Relaxed surfaces of Mn3N (P4/nmm)

Miller indices refer to the conventional cell with roughly a = 2.9 Å, c = 10.6 Å. A slab's termination, or an adsorbate's site, needn't be the most stable one. Unless it was free, the lattice is the bulk crystal's, which may come from another functional.

A (001) slab (12 Mn and 4 N atoms), relaxed in RPBE:
16
Lattice="2.9374 0 0 0 2.9374 0 0 0 32.7457" pbc="T T F"
N 2.203 2.203 7.193
Mn 0.734 0.734 7.299
Mn 2.203 2.203 9.075
Mn 0.734 0.734 10.414
Mn 2.203 2.203 12.04
Mn 0.734 0.734 13.396
N 0.734 0.734 15.288
Mn 2.203 2.203 15.29
Mn 0.734 0.734 17.456
N 2.203 2.203 17.458
Mn 2.203 2.203 19.35
Mn 0.734 0.734 20.706
Mn 2.203 2.203 22.332
Mn 0.734 0.734 23.67
Mn 2.203 2.203 25.446
N 0.734 0.734 25.553

A (001) slab with H added as an adsorbate (1 H, 48 Mn and 16 N atoms, net moment 1 μB), relaxed in RPBE with the first 48 atoms held:
65
Lattice="5.8747 0 0 0 5.8747 0 0 0 32.7457" pbc="T T F"
N 2.203 2.203 5.943
N 5.14 2.203 5.943
N 2.203 5.14 5.943
N 5.14 5.14 5.943
Mn 0.734 0.734 6.049
Mn 3.672 0.734 6.049
Mn 0.734 3.672 6.049
Mn 3.672 3.672 6.049
Mn 2.203 2.203 7.825
Mn 5.14 2.203 7.825
Mn 2.203 5.14 7.825
Mn 5.14 5.14 7.825
Mn 0.734 0.734 9.164
Mn 3.672 0.734 9.164
Mn 0.734 3.672 9.164
Mn 3.672 3.672 9.164
Mn 2.203 2.203 10.79
Mn 5.14 2.203 10.79
Mn 2.203 5.14 10.79
Mn 5.14 5.14 10.79
Mn 0.734 0.734 12.146
Mn 3.672 0.734 12.146
Mn 0.734 3.672 12.146
Mn 3.672 3.672 12.146
N 0.734 0.734 14.038
N 3.672 0.734 14.038
Mn 2.203 2.203 14.04
Mn 5.14 2.203 14.04
N 0.734 3.672 14.038
N 3.672 3.672 14.038
Mn 2.203 5.14 14.04
Mn 5.14 5.14 14.04
Mn 0.734 0.734 16.206
Mn 3.672 0.734 16.206
N 2.203 2.203 16.208
N 5.14 2.203 16.208
Mn 0.734 3.672 16.206
Mn 3.672 3.672 16.206
N 2.203 5.14 16.208
N 5.14 5.14 16.208
Mn 2.203 2.203 18.1
Mn 5.14 2.203 18.1
Mn 2.203 5.14 18.1
Mn 5.14 5.14 18.1
Mn 0.734 0.734 19.456
Mn 3.672 0.734 19.456
Mn 0.734 3.672 19.456
Mn 3.672 3.672 19.456
Mn 2.203 2.203 21.098
Mn 5.14 2.203 21.076
Mn 2.203 5.14 21.076
Mn 5.14 5.14 21.083
Mn 0.735 0.735 22.407
Mn 3.671 0.735 22.407
Mn 0.735 3.671 22.407
Mn 3.671 3.671 22.407
Mn 5.14 2.203 24.207
Mn 2.203 5.14 24.207
Mn 5.14 5.14 24.196
N 0.74 0.74 24.282
N 3.667 0.74 24.282
Mn 2.203 2.203 24.288
N 0.74 3.667 24.282
N 3.667 3.667 24.282
H 2.203 2.203 25.867

A (001) slab with OH added as an adsorbate (1 H, 48 Mn, 16 N and 1 O atoms), relaxed in RPBE with the first 48 atoms held:
66
Lattice="5.8747 0 0 0 5.8747 0 0 0 32.7457" pbc="T T F"
N 2.203 2.203 5.943
N 5.14 2.203 5.943
N 2.203 5.14 5.943
N 5.14 5.14 5.943
Mn 0.734 0.734 6.049
Mn 3.672 0.734 6.049
Mn 0.734 3.672 6.049
Mn 3.672 3.672 6.049
Mn 2.203 2.203 7.825
Mn 5.14 2.203 7.825
Mn 2.203 5.14 7.825
Mn 5.14 5.14 7.825
Mn 0.734 0.734 9.164
Mn 3.672 0.734 9.164
Mn 0.734 3.672 9.164
Mn 3.672 3.672 9.164
Mn 2.203 2.203 10.79
Mn 5.14 2.203 10.79
Mn 2.203 5.14 10.79
Mn 5.14 5.14 10.79
Mn 0.734 0.734 12.146
Mn 3.672 0.734 12.146
Mn 0.734 3.672 12.146
Mn 3.672 3.672 12.146
N 0.734 0.734 14.038
N 3.672 0.734 14.038
Mn 2.203 2.203 14.04
Mn 5.14 2.203 14.04
N 0.734 3.672 14.038
N 3.672 3.672 14.038
Mn 2.203 5.14 14.04
Mn 5.14 5.14 14.04
Mn 0.734 0.734 16.206
Mn 3.672 0.734 16.206
N 2.203 2.203 16.208
N 5.14 2.203 16.208
Mn 0.734 3.672 16.206
Mn 3.672 3.672 16.206
N 2.203 5.14 16.208
N 5.14 5.14 16.208
Mn 2.203 2.203 18.1
Mn 5.14 2.203 18.1
Mn 2.203 5.14 18.1
Mn 5.14 5.14 18.1
Mn 0.734 0.734 19.456
Mn 3.672 0.734 19.456
Mn 0.734 3.672 19.456
Mn 3.672 3.672 19.456
Mn 2.204 2.202 21.066
Mn 5.139 2.202 21.09
Mn 2.205 5.142 21.09
Mn 5.139 5.142 21.095
Mn 0.74 0.74 22.426
Mn 3.662 0.744 22.445
Mn 0.743 3.663 22.426
Mn 3.666 3.666 22.426
Mn 5.145 2.204 24.224
Mn 2.202 5.135 24.222
Mn 5.141 5.139 24.207
N 0.719 0.714 24.292
N 3.683 0.722 24.323
N 0.72 3.686 24.294
N 3.691 3.688 24.291
Mn 2.204 2.201 24.614
O 2.122 2.285 26.49
H 2.697 1.666 26.967

A (001) slab (48 Mn and 16 N atoms), relaxed in RPBE with the first 48 atoms held:
64
Lattice="5.8747 0 0 0 5.8747 0 0 0 32.7457" pbc="T T F"
N 2.203 2.203 5.943
N 5.14 2.203 5.943
N 2.203 5.14 5.943
N 5.14 5.14 5.943
Mn 0.734 0.734 6.049
Mn 3.672 0.734 6.049
Mn 0.734 3.672 6.049
Mn 3.672 3.672 6.049
Mn 2.203 2.203 7.825
Mn 5.14 2.203 7.825
Mn 2.203 5.14 7.825
Mn 5.14 5.14 7.825
Mn 0.734 0.734 9.164
Mn 3.672 0.734 9.164
Mn 0.734 3.672 9.164
Mn 3.672 3.672 9.164
Mn 2.203 2.203 10.79
Mn 5.14 2.203 10.79
Mn 2.203 5.14 10.79
Mn 5.14 5.14 10.79
Mn 0.734 0.734 12.146
Mn 3.672 0.734 12.146
Mn 0.734 3.672 12.146
Mn 3.672 3.672 12.146
N 0.734 0.734 14.038
N 3.672 0.734 14.038
Mn 2.203 2.203 14.04
Mn 5.14 2.203 14.04
N 0.734 3.672 14.038
N 3.672 3.672 14.038
Mn 2.203 5.14 14.04
Mn 5.14 5.14 14.04
Mn 0.734 0.734 16.206
Mn 3.672 0.734 16.206
N 2.203 2.203 16.208
N 5.14 2.203 16.208
Mn 0.734 3.672 16.206
Mn 3.672 3.672 16.206
N 2.203 5.14 16.208
N 5.14 5.14 16.208
Mn 2.203 2.203 18.1
Mn 5.14 2.203 18.1
Mn 2.203 5.14 18.1
Mn 5.14 5.14 18.1
Mn 0.734 0.734 19.456
Mn 3.672 0.734 19.456
Mn 0.734 3.672 19.456
Mn 3.672 3.672 19.456
Mn 2.203 2.203 21.087
Mn 5.141 2.203 21.085
Mn 2.203 5.14 21.086
Mn 5.14 5.14 21.085
Mn 0.734 0.734 22.425
Mn 3.672 0.734 22.425
Mn 0.734 3.672 22.426
Mn 3.672 3.672 22.425
Mn 2.2 2.205 24.206
Mn 5.137 2.205 24.207
Mn 2.201 5.143 24.204
Mn 5.137 5.143 24.207
N 0.732 0.736 24.311
N 3.669 0.736 24.31
N 0.732 3.674 24.311
N 3.669 3.675 24.31
